Relaxed structures from a DFT study of these cases:
- C in place of one Ru atom in the top plane of the stepped Ru(10-15) surface
- C in place of one Ru atom 0.8 Å below the stepped Ru(10-15) surface
- C in place of one Ru atom 2.3 Å below the stepped Ru(10-15) surface
- C in place of one Ru atom 3.9 Å below the stepped Ru(10-15) surface

They can include metastable forms, forms that only their symmetry keeps from distorting, and reference structures, such as a clean host or a free molecule. Many lattices were held, and may come from another functional. Learned potentials proposed many of the starting structures, and made any amorphous part.

A slab (1 C and 77 Ru atoms), relaxed in rev-vdW-DF2 with the first 21 atoms held:
78
Lattice="12.5576 0 0 -0.8766 8.0795 0 0 0 23.3" pbc="T T F"
Ru 1.042 0.113 5.5
Ru 0.75 2.806 5.5
Ru 0.458 5.499 5.5
Ru 6.737 2.093 5.634
Ru 6.444 4.787 5.634
Ru 6.152 7.48 5.634
Ru 11.262 1.222 6.303
Ru 10.97 3.915 6.303
Ru 10.678 6.608 6.303
Ru 4.691 0.509 6.437
Ru 4.399 3.202 6.437
Ru 4.107 5.895 6.437
Ru 8.925 2.331 7.106
Ru 8.632 5.024 7.106
Ru 8.34 7.717 7.106
Ru 2.354 1.618 7.24
Ru 2.061 4.311 7.24
Ru 1.769 7.004 7.24
Ru 6.879 0.746 7.909
Ru 6.587 3.439 7.909
Ru 6.295 6.133 7.909
Ru 0.292 0.031 7.948
Ru 0.001 2.723 7.946
Ru -0.289 5.417 7.943
Ru 4.541 1.851 8.665
Ru 4.243 4.545 8.666
Ru 3.959 7.241 8.673
Ru 10.529 1.143 8.794
Ru 10.238 3.837 8.792
Ru 9.945 6.529 8.792
Ru 2.495 0.269 9.492
Ru 2.204 2.963 9.49
Ru 1.915 5.656 9.499
Ru 8.194 2.255 9.617
Ru 7.904 4.946 9.621
Ru 7.611 7.637 9.612
Ru -0.143 4.068 10.247
Ru -0.44 6.761 10.247
Ru 0.142 1.375 10.251
Ru 6.147 0.665 10.435
Ru 5.849 3.356 10.417
Ru 5.562 6.044 10.43
Ru 10.378 2.489 11.092
Ru 10.086 5.181 11.091
Ru 9.793 7.875 11.089
Ru 3.797 1.776 11.229
Ru 3.503 4.459 11.233
Ru 3.207 7.161 11.23
Ru 8.347 0.909 11.902
Ru 8.043 3.605 11.91
Ru 7.761 6.298 11.909
Ru 1.754 0.185 12.023
Ru 1.459 2.88 12.014
Ru 1.158 5.57 12.007
Ru 6.022 2.028 12.684
Ru 5.696 4.693 12.738
Ru 5.44 7.416 12.676
Ru 11.986 1.3 12.811
Ru 11.707 3.992 12.803
Ru 11.401 6.69 12.808
Ru 3.904 0.436 13.531
Ru 3.621 3.107 13.501
Ru 3.344 5.786 13.549
Ru 9.044 7.809 13.648
Ru 9.602 2.425 13.665
Ru 9.325 5.113 13.651
Ru 1.559 1.52 14.237
Ru 1.283 4.216 14.22
Ru 0.979 6.907 14.23
Ru 7.587 0.826 14.371
Ru 7.367 3.468 14.361
Ru 7.083 6.209 14.392
C 5.148 5.619 14.482
Ru 11.867 2.658 14.953
Ru 11.573 5.335 14.954
Ru 11.287 8.039 14.959
Ru 5.307 1.934 15.091
Ru 4.689 7.471 15.145

A slab (1 C and 77 Ru atoms), relaxed in rev-vdW-DF2 with the first 21 atoms held:
78
Lattice="12.5576 0 0 -0.8766 8.0795 0 0 0 23.3" pbc="T T F"
Ru 1.042 0.113 5.5
Ru 0.75 2.806 5.5
Ru 0.458 5.499 5.5
Ru 6.737 2.093 5.634
Ru 6.444 4.787 5.634
Ru 6.152 7.48 5.634
Ru 11.262 1.222 6.303
Ru 10.97 3.915 6.303
Ru 10.678 6.608 6.303
Ru 4.691 0.509 6.437
Ru 4.399 3.202 6.437
Ru 4.107 5.895 6.437
Ru 8.925 2.331 7.106
Ru 8.632 5.024 7.106
Ru 8.34 7.717 7.106
Ru 2.354 1.618 7.24
Ru 2.061 4.311 7.24
Ru 1.769 7.004 7.24
Ru 6.879 0.746 7.909
Ru 6.587 3.439 7.909
Ru 6.295 6.133 7.909
Ru 0.003 2.721 7.95
Ru -0.29 5.42 7.949
Ru 0.293 0.031 7.951
Ru 4.531 1.853 8.654
Ru 4.24 4.547 8.66
Ru 3.947 7.241 8.654
Ru 10.529 1.143 8.794
Ru 10.237 3.836 8.792
Ru 9.946 6.53 8.792
Ru 2.501 0.271 9.499
Ru 2.206 2.962 9.496
Ru 1.911 5.659 9.495
Ru 8.195 2.256 9.613
Ru 7.898 4.946 9.618
Ru 7.612 7.636 9.612
Ru -0.147 4.072 10.246
Ru 0.144 1.379 10.256
Ru -0.435 6.763 10.255
Ru 6.139 0.665 10.429
Ru 5.852 3.351 10.422
Ru 5.558 6.06 10.422
Ru 10.376 2.485 11.094
Ru 10.081 5.183 11.087
Ru 9.795 7.879 11.093
Ru 3.797 1.778 11.247
Ru 3.496 4.466 11.222
Ru 3.213 7.156 11.249
Ru 8.346 0.906 11.897
Ru 8.048 3.598 11.909
Ru 7.756 6.292 11.909
Ru 1.757 0.19 12.029
Ru 1.456 2.887 12.022
Ru 1.164 5.572 12.023
Ru 6.02 2.007 12.687
Ru 5.735 4.71 12.667
Ru 5.435 7.41 12.687
Ru 11.985 1.302 12.812
Ru 11.689 3.998 12.808
Ru 11.397 6.691 12.813
Ru 3.92 0.427 13.546
Ru 3.637 3.111 13.562
Ru 9.333 5.101 13.642
Ru 3.341 5.822 13.56
Ru 9.591 2.424 13.672
Ru 9.013 7.77 13.673
Ru 1.555 1.53 14.244
Ru 1.229 4.22 14.241
Ru 0.969 6.92 14.245
Ru 7.597 0.825 14.363
Ru 7.329 3.492 14.357
C 4.729 4.604 14.364
Ru 7.029 6.239 14.357
Ru 11.85 2.647 14.958
Ru 11.566 5.348 14.963
Ru 11.274 8.042 14.959
Ru 5.345 1.857 15.121
Ru 4.741 7.409 15.118

A slab (1 C and 77 Ru atoms), relaxed in rev-vdW-DF2 with the first 21 atoms held:
78
Lattice="12.5576 0 0 -0.8766 8.0795 0 0 0 23.3" pbc="T T F"
Ru 1.042 0.113 5.5
Ru 0.75 2.806 5.5
Ru 0.458 5.499 5.5
Ru 6.737 2.093 5.634
Ru 6.444 4.787 5.634
Ru 6.152 7.48 5.634
Ru 11.262 1.222 6.303
Ru 10.97 3.915 6.303
Ru 10.678 6.608 6.303
Ru 4.691 0.509 6.437
Ru 4.399 3.202 6.437
Ru 4.107 5.895 6.437
Ru 8.925 2.331 7.106
Ru 8.632 5.024 7.106
Ru 8.34 7.717 7.106
Ru 2.354 1.618 7.24
Ru 2.061 4.311 7.24
Ru 1.769 7.004 7.24
Ru 6.879 0.746 7.909
Ru 6.587 3.439 7.909
Ru 6.295 6.133 7.909
Ru 0.29 0.028 7.951
Ru -0.002 2.722 7.954
Ru -0.291 5.417 7.951
Ru 4.527 1.859 8.658
Ru 4.241 4.549 8.657
Ru 3.945 7.24 8.656
Ru 10.53 1.141 8.797
Ru 10.24 3.839 8.798
Ru 9.944 6.532 8.802
Ru 2.491 0.27 9.492
Ru 2.197 2.959 9.494
Ru 1.91 5.654 9.497
Ru 8.198 2.254 9.61
Ru 7.893 4.95 9.613
Ru 7.605 7.627 9.615
Ru 0.143 1.372 10.267
Ru -0.151 4.074 10.268
Ru -0.435 6.767 10.267
Ru 6.137 0.69 10.391
Ru 5.844 3.362 10.405
Ru 5.554 6.048 10.415
Ru 10.381 2.496 11.09
Ru 10.072 5.191 11.097
Ru 9.781 7.874 11.113
Ru 3.792 1.77 11.24
Ru 3.495 4.458 11.232
Ru 3.201 7.153 11.216
Ru 8.349 0.914 11.865
Ru 8.045 3.601 11.883
Ru 1.766 0.189 12.026
Ru 1.463 2.88 12.023
Ru 1.182 5.577 12.021
Ru 7.706 6.283 11.993
Ru 5.71 4.703 12.65
Ru 5.425 7.418 12.601
Ru 5.997 2.029 12.678
Ru 11.977 1.305 12.832
Ru 11.679 4.019 12.841
Ru 11.399 6.695 12.832
Ru 3.975 0.371 13.533
Ru 3.388 5.817 13.528
Ru 9.652 2.403 13.647
Ru 3.621 3.078 13.557
Ru 9.387 5.049 13.618
Ru 9.003 7.764 13.686
C 7.037 7.057 13.96
Ru 1.572 1.534 14.234
Ru 1.29 4.234 14.229
Ru 1.01 6.922 14.228
Ru 7.26 3.547 14.321
Ru 7.62 1.013 14.359
Ru 11.904 2.658 14.979
Ru 11.618 5.365 14.986
Ru 5.301 7.019 15.046
Ru 11.313 8.035 14.978
Ru 5.337 1.855 15.11
Ru 5.074 4.545 15.06

A slab (1 C and 77 Ru atoms), relaxed in rev-vdW-DF2 with the first 21 atoms held:
78
Lattice="12.5576 0 0 -0.8766 8.0795 0 0 0 23.3" pbc="T T F"
Ru 1.042 0.113 5.5
Ru 0.75 2.806 5.5
Ru 0.458 5.499 5.5
Ru 6.737 2.093 5.634
Ru 6.444 4.787 5.634
Ru 6.152 7.48 5.634
Ru 11.262 1.222 6.303
Ru 10.97 3.915 6.303
Ru 10.678 6.608 6.303
Ru 4.691 0.509 6.437
Ru 4.399 3.202 6.437
Ru 4.107 5.895 6.437
Ru 8.925 2.331 7.106
Ru 8.632 5.024 7.106
Ru 8.34 7.717 7.106
Ru 2.354 1.618 7.24
Ru 2.061 4.311 7.24
Ru 1.769 7.004 7.24
Ru 6.879 0.746 7.909
Ru 6.587 3.439 7.909
Ru 6.295 6.133 7.909
Ru 0.291 0.031 7.95
Ru 0 2.727 7.949
Ru -0.289 5.416 7.948
Ru 4.533 1.849 8.662
Ru 4.239 4.545 8.66
Ru 3.952 7.236 8.663
Ru 10.534 1.145 8.791
Ru 10.234 3.84 8.794
Ru 9.942 6.527 8.796
Ru 2.49 0.271 9.492
Ru 2.198 2.965 9.495
Ru 1.916 5.655 9.504
Ru 8.193 2.259 9.614
Ru 7.897 4.955 9.619
Ru 7.601 7.64 9.605
Ru 0.143 1.378 10.26
Ru -0.145 4.077 10.266
Ru -0.438 6.76 10.255
Ru 6.133 0.659 10.418
Ru 5.853 3.341 10.406
Ru 5.556 6.047 10.42
Ru 10.377 2.492 11.082
Ru 10.067 5.184 11.106
Ru 9.79 7.867 11.083
Ru 3.788 1.771 11.234
Ru 3.51 4.467 11.235
Ru 3.204 7.168 11.228
Ru 8.331 0.91 11.876
Ru 8.061 3.627 11.896
Ru 7.713 6.3 11.904
Ru 1.751 0.184 12.023
Ru 1.461 2.89 12.026
Ru 1.175 5.579 12.028
Ru 5.676 4.707 12.635
Ru 5.991 1.99 12.682
Ru 5.441 7.367 12.662
Ru 11.973 1.283 12.823
Ru 11.687 3.993 12.821
Ru 11.388 6.682 12.824
Ru 3.631 3.164 13.525
Ru 3.383 5.803 13.519
Ru 3.904 0.451 13.559
Ru 9.648 2.416 13.637
Ru 9.079 7.858 13.579
Ru 9.156 5.197 13.834
Ru 1.569 1.528 14.229
Ru 1.279 4.229 14.229
Ru 0.978 6.903 14.237
Ru 7.566 0.768 14.323
Ru 7.376 3.298 14.338
C 7.482 5.294 14.824
Ru 11.884 2.661 14.968
Ru 11.558 5.345 14.967
Ru 11.314 8.042 14.973
Ru 5.31 2.004 15.106
Ru 5.627 5.063 15.108
Ru 4.746 7.424 15.055

A slab (1 C and 77 Ru atoms), relaxed in rev-vdW-DF2 with the first 21 atoms held:
78
Lattice="12.5576 0 0 -0.8766 8.0795 0 0 0 23.3" pbc="T T F"
Ru 1.042 0.113 5.5
Ru 0.75 2.806 5.5
Ru 0.458 5.499 5.5
Ru 6.737 2.093 5.634
Ru 6.444 4.787 5.634
Ru 6.152 7.48 5.634
Ru 11.262 1.222 6.303
Ru 10.97 3.915 6.303
Ru 10.678 6.608 6.303
Ru 4.691 0.509 6.437
Ru 4.399 3.202 6.437
Ru 4.107 5.895 6.437
Ru 8.925 2.331 7.106
Ru 8.632 5.024 7.106
Ru 8.34 7.717 7.106
Ru 2.354 1.618 7.24
Ru 2.061 4.311 7.24
Ru 1.769 7.004 7.24
Ru 6.879 0.746 7.909
Ru 6.587 3.439 7.909
Ru 6.295 6.133 7.909
Ru 0.293 0.031 7.945
Ru 0.001 2.724 7.947
Ru -0.286 5.417 7.946
Ru 4.538 1.854 8.657
Ru 4.24 4.546 8.656
Ru 3.947 7.241 8.656
Ru 10.53 1.143 8.789
Ru 10.238 3.838 8.789
Ru 9.948 6.529 8.791
Ru 2.5 0.269 9.493
Ru 2.207 2.967 9.495
Ru 1.921 5.657 9.506
Ru 8.195 2.252 9.613
Ru 7.895 4.953 9.608
Ru 7.605 7.629 9.608
Ru -0.432 6.762 10.246
Ru 0.145 1.376 10.255
Ru -0.151 4.075 10.255
Ru 6.139 0.659 10.427
Ru 5.846 3.368 10.424
Ru 5.558 6.053 10.435
Ru 10.376 2.49 11.076
Ru 10.086 5.186 11.083
Ru 9.792 7.872 11.084
Ru 3.797 1.774 11.236
Ru 3.513 4.468 11.242
Ru 3.22 7.161 11.243
Ru 8.34 0.897 11.877
Ru 8.045 3.606 11.876
Ru 7.707 6.287 11.939
Ru 1.748 0.19 12.007
Ru 1.457 2.882 12.011
Ru 1.176 5.579 12.027
Ru 6.006 2.017 12.7
Ru 5.751 4.726 12.687
Ru 5.461 7.392 12.688
Ru 11.974 1.288 12.818
Ru 11.678 4.006 12.823
Ru 11.408 6.693 12.812
Ru 3.895 0.452 13.527
Ru 3.608 3.086 13.528
Ru 9.636 2.409 13.643
Ru 9.358 5.092 13.588
Ru 3.303 5.808 13.564
Ru 9.064 7.809 13.59
Ru 1.561 1.538 14.22
Ru 1.24 4.216 14.231
Ru 0.956 6.918 14.234
Ru 7.621 0.891 14.328
Ru 7.345 3.463 14.328
Ru 11.86 2.644 14.971
Ru 11.565 5.35 14.97
Ru 11.28 8.041 14.971
Ru 5.31 1.937 15.122
Ru 5.052 4.446 15.093
Ru 4.722 7.51 15.093
C 3.958 5.879 15.581

A slab (1 C and 77 Ru atoms), relaxed in rev-vdW-DF2 with the first 21 atoms held:
78
Lattice="12.5576 0 0 -0.8766 8.0795 0 0 0 23.3" pbc="T T F"
Ru 1.042 0.113 5.5
Ru 0.75 2.806 5.5
Ru 0.458 5.499 5.5
Ru 6.737 2.093 5.634
Ru 6.444 4.787 5.634
Ru 6.152 7.48 5.634
Ru 11.262 1.222 6.303
Ru 10.97 3.915 6.303
Ru 10.678 6.608 6.303
Ru 4.691 0.509 6.437
Ru 4.399 3.202 6.437
Ru 4.107 5.895 6.437
Ru 8.925 2.331 7.106
Ru 8.632 5.024 7.106
Ru 8.34 7.717 7.106
Ru 2.354 1.618 7.24
Ru 2.061 4.311 7.24
Ru 1.769 7.004 7.24
Ru 6.879 0.746 7.909
Ru 6.587 3.439 7.909
Ru 6.295 6.133 7.909
Ru 0.285 0.034 7.951
Ru -0.006 2.718 7.952
Ru -0.294 5.415 7.95
Ru 4.536 1.853 8.661
Ru 4.237 4.546 8.66
Ru 3.947 7.241 8.667
Ru 10.537 1.143 8.82
Ru 10.237 3.83 8.799
Ru 9.945 6.535 8.798
Ru 2.491 0.274 9.489
Ru 2.199 2.96 9.49
Ru 1.91 5.657 9.487
Ru 8.205 2.252 9.621
Ru 7.899 4.944 9.603
Ru 7.619 7.64 9.619
Ru -0.15 4.059 10.245
Ru -0.443 6.772 10.244
Ru 0.129 1.374 10.254
Ru 6.141 0.667 10.428
Ru 5.839 3.358 10.417
Ru 5.543 6.05 10.415
Ru 10.397 2.469 11.097
Ru 10.064 5.18 11.078
Ru 9.808 7.896 11.096
Ru 3.797 1.773 11.233
Ru 3.49 4.455 11.228
Ru 3.192 7.17 11.229
Ru 8.34 0.905 11.892
Ru 8.036 3.604 11.877
Ru 7.74 6.282 11.877
Ru 1.723 0.193 12.02
Ru 1.431 2.872 12.022
Ru 1.163 5.574 11.99
Ru 6.011 2.018 12.688
Ru 5.721 4.708 12.69
Ru 5.42 7.398 12.687
Ru 11.699 4.023 12.808
Ru 11.412 6.663 12.807
Ru 3.92 0.435 13.539
Ru 3.632 3.111 13.538
Ru 3.35 5.812 13.525
Ru 9.36 5.104 13.618
Ru 9.625 2.439 13.676
Ru 9.053 7.764 13.672
Ru 1.517 1.53 14.167
Ru 1.319 4.252 14.192
Ru 1.033 6.9 14.19
Ru 7.293 3.506 14.346
Ru 6.996 6.222 14.344
Ru 7.534 0.816 14.361
C 10.702 1.163 14.775
Ru 11.921 2.701 14.965
Ru 11.6 5.351 14.983
Ru 11.349 8.005 14.962
Ru 5.325 1.942 15.104
Ru 5.044 4.633 15.105
Ru 4.744 7.322 15.107

A slab (1 C and 77 Ru atoms), relaxed in rev-vdW-DF2 with the first 21 atoms held:
78
Lattice="12.5576 0 0 -0.8766 8.0795 0 0 0 23.3" pbc="T T F"
Ru 1.042 0.113 5.5
Ru 0.75 2.806 5.5
Ru 0.458 5.499 5.5
Ru 6.737 2.093 5.634
Ru 6.444 4.787 5.634
Ru 6.152 7.48 5.634
Ru 11.262 1.222 6.303
Ru 10.97 3.915 6.303
Ru 10.678 6.608 6.303
Ru 4.691 0.509 6.437
Ru 4.399 3.202 6.437
Ru 4.107 5.895 6.437
Ru 8.925 2.331 7.106
Ru 8.632 5.024 7.106
Ru 8.34 7.717 7.106
Ru 2.354 1.618 7.24
Ru 2.061 4.311 7.24
Ru 1.769 7.004 7.24
Ru 6.879 0.746 7.909
Ru 6.587 3.439 7.909
Ru 6.295 6.133 7.909
Ru -0.307 5.415 7.933
Ru 0.294 0.035 7.952
Ru -0.003 2.731 7.951
Ru 4.536 1.858 8.68
Ru 4.261 4.501 8.658
Ru 3.968 7.271 8.675
Ru 10.53 1.147 8.799
Ru 10.245 3.836 8.799
Ru 9.945 6.533 8.801
Ru 2.472 0.304 9.497
Ru 2.201 2.972 9.492
Ru 1.854 5.639 9.514
Ru 8.176 2.267 9.625
Ru 7.899 4.956 9.621
Ru 7.61 7.643 9.622
C 3.713 5.682 10.186
Ru -0.433 6.767 10.245
Ru 0.143 1.379 10.259
Ru -0.139 4.078 10.263
Ru 6.162 0.698 10.446
Ru 5.884 3.333 10.442
Ru 5.641 6.039 10.451
Ru 10.364 2.495 11.094
Ru 10.078 5.189 11.096
Ru 9.782 7.89 11.11
Ru 3.796 1.793 11.244
Ru 3.168 7.233 11.302
Ru 8.349 0.914 11.92
Ru 8.061 3.615 11.92
Ru 7.78 6.308 11.92
Ru 1.751 0.196 12.023
Ru 1.465 2.9 12.02
Ru 1.136 5.574 12.048
Ru 5.999 2.033 12.708
Ru 5.687 4.698 12.717
Ru 5.431 7.408 12.72
Ru 11.993 1.339 12.821
Ru 11.684 4.001 12.835
Ru 11.423 6.689 12.823
Ru 3.653 3.155 13.537
Ru 3.911 0.452 13.564
Ru 3.342 5.831 13.592
Ru 9.632 2.415 13.654
Ru 9.347 5.113 13.658
Ru 9.052 7.814 13.676
Ru 1.571 1.555 14.235
Ru 1.28 4.23 14.231
Ru 0.988 6.915 14.251
Ru 7.557 0.836 14.375
Ru 7.267 3.533 14.364
Ru 6.981 6.212 14.369
Ru 11.89 2.669 14.99
Ru 11.596 5.358 14.986
Ru 11.281 8.057 14.962
Ru 5.303 1.976 15.12
Ru 5.034 4.652 15.117
Ru 4.726 7.33 15.125

A slab (1 C and 77 Ru atoms), relaxed in rev-vdW-DF2 with the first 21 atoms held:
78
Lattice="12.5576 0 0 -0.8766 8.0795 0 0 0 23.3" pbc="T T F"
Ru 1.042 0.113 5.5
Ru 0.75 2.806 5.5
Ru 0.458 5.499 5.5
Ru 6.737 2.093 5.634
Ru 6.444 4.787 5.634
Ru 6.152 7.48 5.634
Ru 11.262 1.222 6.303
Ru 10.97 3.915 6.303
Ru 10.678 6.608 6.303
Ru 4.691 0.509 6.437
Ru 4.399 3.202 6.437
Ru 4.107 5.895 6.437
Ru 8.925 2.331 7.106
Ru 8.632 5.024 7.106
Ru 8.34 7.717 7.106
Ru 2.354 1.618 7.24
Ru 2.061 4.311 7.24
Ru 1.769 7.004 7.24
Ru 6.879 0.746 7.909
Ru 6.587 3.439 7.909
Ru 6.295 6.133 7.909
Ru 0.292 0.03 7.942
Ru 0.004 2.73 7.95
Ru -0.286 5.414 7.951
Ru 4.537 1.86 8.658
Ru 4.206 4.545 8.665
Ru 3.954 7.235 8.66
Ru 10.521 1.142 8.793
Ru 10.24 3.837 8.795
Ru 9.941 6.531 8.793
Ru 2.488 0.271 9.481
Ru 2.225 2.984 9.477
Ru 1.934 5.641 9.479
Ru 8.173 2.264 9.619
Ru 7.9 4.945 9.606
Ru 7.595 7.624 9.621
Ru 0.135 1.366 10.235
Ru -0.141 4.074 10.242
Ru -0.445 6.774 10.233
Ru 6.153 0.669 10.427
Ru 5.839 3.361 10.426
Ru 5.547 6.049 10.428
Ru 10.364 2.49 11.078
Ru 10.076 5.18 11.081
Ru 9.791 7.876 11.084
Ru 3.821 1.731 11.216
Ru 3.225 7.211 11.218
Ru 8.356 0.907 11.905
Ru 8.052 3.605 11.892
Ru 7.762 6.286 11.894
Ru 1.752 0.192 12.025
Ru 1.455 2.844 11.984
Ru 1.154 5.618 11.986
Ru 6.004 2.022 12.707
C 2.499 4.359 12.74
Ru 5.704 4.707 12.694
Ru 5.423 7.395 12.704
Ru 12.001 1.312 12.802
Ru 11.681 3.995 12.82
Ru 11.418 6.685 12.804
Ru 3.956 0.429 13.527
Ru 9.637 2.412 13.63
Ru 3.71 3.037 13.573
Ru 9.344 5.102 13.628
Ru 3.399 5.911 13.572
Ru 9.049 7.793 13.646
Ru 1.561 1.502 14.258
Ru 7.001 6.209 14.35
Ru 0.968 6.95 14.26
Ru 7.604 0.825 14.351
Ru 7.29 3.521 14.35
Ru 1.221 4.223 14.35
Ru 11.871 2.637 14.965
Ru 11.572 5.362 14.965
Ru 11.284 8.042 14.957
Ru 5.093 4.638 15.121
Ru 5.394 1.939 15.162
Ru 4.81 7.34 15.16
